Computed properties of La2Rh4Si4ON (P4/mmm)

This crystal was derived from LaRh2Si2N (I4/mmm; itself a constructed crystal) by making a 1 + 1 superlattice of N and O (001) planes (on the ordered crystal's own axes).

How was it computed?
The geometry is from r2SCAN (VASP, 520 eV cutoff) under symmetry constraints. Values from the machine-learned potential SevenNet-l3i5 follow a separate relaxation.

Computing times, on virtual CPUs of a shared Intel Xeon server
Method | k-points | One run
r2SCAN (VASP) | 8×8×3 | not given
r2SCAN (GPAW) | 8×8×3 | 12 min on 8 CPUs
SCAN (VASP) | 8×8×3 | not given
TM (VASP) | 8×8×3 | not given
SevenNet-l3i5 | n/a | under 1 s on 1 CPU
PBEsol+DMFT (w2dynamics) | 8×8×4 | not given
One run is the wall time to compute the 12-atom cell from scratch, at fixed geometry with those k-points, plus any analysis of its bands, orbitals and charges, which differs between methods. DMFT's k-points and times are for primitive cells, which can have fewer atoms, and one run covers its bands and all the iterations of its loop.

The density of states is a broadened average over interpolated bands, and can be 20% or more from the value at the Fermi level itself. The k-mesh alone can make changes of about 3% in the density of states, so its trend here is hardly resolved.

What does the calculation predict?
Method | Formation energy (eV/atom) | Volume per atom (Å³) | Bulk modulus (GPa) | Density of states within 0.4 eV of E_F (states/eV per atom)
r2SCAN | −1.434 | 15.94 | n/a | 0.37
SevenNet-l3i5 | −1.182 | 16.35 | 168 | n/a

It has no band gap in r2SCAN. Dynamical mean-field theory (PBEsol+DMFT in w2dynamics; U = 4.5 eV and J = 0.67 eV on Rh d; a static U of 6 eV on N p and 8 eV on O p; no 4f states) describes the paramagnet at 600 K. Such results depend on U and J, and some true Mott insulators stay metals. The paramagnet is a Fermi liquid. It has a mass enhancement of 1.0 and no large unscreened d moment.

What is known of its stability?
At 0 K, SevenNet-l3i5 finds it unstable, with imaginary vibration at the zone centre (down to 192i cm⁻¹).

Where are the atoms?
The crystal is tetragonal (P4/mmm). Its primitive cell in POSCAR format:
La2Rh4Si4ON
1.0
4.049 0 0
0 4.049 0
0 0 11.6677
O N Si Rh La
1 1 4 4 2
Direct
0.5 0.5 0
0 0 0.5
0 0 0.3521
0.5 0.5 0.8497
0.5 0.5 0.1503
0 0 0.6479
0.5 0 0.2472
0 0.5 0.7528
0 0.5 0.2472
0.5 0 0.7528
0 0 0
0.5 0.5 0.5